Relaxed structures: Ge/Si0.375Ge0.5Sn0.125 on Ge(001)

Each layer is strained to the substrate's lattice, and an alloy is one quasirandom cell.

Bulk Si0.375Ge0.5Sn0.125, strained in its (001) plane (16 Ge, 12 Si and 4 Sn atoms), relaxed in r2SCAN+rVV10:
32
Lattice="7.9903 0 0 0 7.9903 0 0 0 11.3807" pbc="T T T"
Ge 0.017 3.963 0.62
Ge 0.016 0.028 0.677
Ge 3.968 4.056 0.75
Ge 3.971 7.938 0.817
Ge 6.047 3.936 2.035
Si 6.031 0.058 2.062
Ge 1.929 3.982 2.137
Si 1.95 0.007 2.162
Si 1.862 1.978 3.484
Ge 6.134 1.979 3.475
Ge 1.944 6.003 3.563
Sn 6.03 6.001 3.564
Sn 3.974 2.079 4.892
Si 0.035 1.985 4.996
Ge 3.904 5.891 5.014
Ge 0.08 6.007 5.118
Si 0.027 0.027 6.434
Si 0.025 3.97 6.374
Si 3.975 4.043 6.491
Sn 3.987 7.933 6.561
Ge 1.96 4.028 7.824
Ge 6.035 3.993 7.79
Si 6.158 0.016 7.891
Si 1.845 7.965 7.92
Ge 1.864 1.989 9.187
Si 6.134 1.992 9.18
Si 1.953 6.011 9.254
Ge 6.036 6.012 9.254
Sn 4.008 1.979 10.608
Si 7.982 2.002 10.633
Ge 0.031 5.987 10.669
Ge 3.962 6.018 10.655

A superlattice of the two layers (74 Ge, 16 Si and 6 Sn atoms), relaxed in r2SCAN:
96
Lattice="7.9903 0 0 0 7.9903 0 0 0 34.021" pbc="T T T"
Ge 0.026 0.066 0.687
Ge 0.027 3.928 0.664
Ge 3.968 4.055 0.763
Ge 3.968 7.93 0.793
Ge 6.015 3.998 2.102
Ge 6.016 7.986 2.12
Ge 1.972 0.021 2.175
Ge 1.974 3.972 2.156
Ge 5.988 2.001 3.529
Ge 6.027 5.988 3.536
Ge 1.999 2.001 3.589
Ge 1.96 5.988 3.55
Ge 3.997 5.989 4.926
Ge 4.007 1.999 4.97
Ge 7.975 1.998 4.965
Ge 7.985 5.99 4.989
Ge 7.983 0.004 6.384
Ge 3.999 4.003 6.368
Ge 7.983 3.988 6.384
Ge 3.999 7.98 6.366
Ge 1.998 3.992 7.783
Ge 5.989 3.995 7.79
Ge 1.999 7.989 7.785
Ge 5.988 7.987 7.792
Ge 1.997 1.998 9.202
Ge 5.989 1.998 9.201
Ge 1.994 5.988 9.198
Ge 5.992 5.988 9.198
Ge 3.995 2 10.611
Ge 7.987 1.999 10.62
Ge 3.997 5.984 10.602
Ge 7.984 5.987 10.612
Ge 3.999 3.995 12.025
Ge 7.983 3.999 12.039
Ge 3.999 7.984 12.001
Ge 7.983 7.981 12.024
Ge 2.003 4.003 13.434
Ge 2.008 7.977 13.407
Ge 5.978 7.985 13.432
Ge 5.983 3.995 13.46
Ge 2.002 1.981 14.802
Ge 2.018 6.004 14.849
Ge 5.985 1.981 14.858
Ge 5.971 6.004 14.867
Ge 0.028 1.969 16.223
Ge 3.962 1.985 16.246
Ge 0.007 6.015 16.228
Ge 3.986 6.003 16.32
Ge 0.025 3.993 17.574
Ge 3.968 0.038 17.733
Ge 3.967 3.957 17.686
Ge 0.023 7.984 17.681
Si 6.015 0.083 19.013
Ge 6.045 3.908 18.974
Si 1.97 0.013 19.124
Ge 1.937 3.974 19.088
Si 1.853 1.979 20.44
Ge 6.146 1.98 20.442
Ge 1.976 6.001 20.507
Sn 5.999 5.998 20.479
Sn 3.972 2.082 21.835
Si 0.04 1.984 21.954
Ge 3.911 5.89 21.978
Ge 0.072 6.008 22.02
Si 0.025 3.98 23.301
Si 0.028 0.017 23.364
Si 3.979 4.039 23.437
Sn 3.99 7.941 23.51
Ge 6.041 3.995 24.722
Si 6.168 0.016 24.829
Ge 1.957 4.033 24.753
Si 1.84 7.963 24.855
Ge 1.856 1.994 26.116
Si 6.144 1.997 26.11
Si 1.951 6.009 26.184
Ge 6.042 6.011 26.184
Sn 4.011 1.98 27.522
Si 7.982 2.015 27.573
Ge 0.034 5.978 27.604
Ge 3.963 6.021 27.568
Ge 0.017 0.029 28.969
Ge 0.017 3.967 28.966
Ge 3.972 4.062 29.035
Ge 3.973 7.936 29.106
Si 6.032 0.055 30.345
Si 1.951 0.012 30.443
Ge 6.018 3.95 30.358
Ge 1.964 3.989 30.454
Si 1.89 1.969 31.775
Ge 6.102 1.968 31.759
Ge 1.963 6.028 31.861
Sn 6.018 6.026 31.884
Si 0.027 1.986 33.216
Sn 3.975 1.984 33.242
Ge 0.095 6.001 33.398
Ge 3.896 6.007 33.354
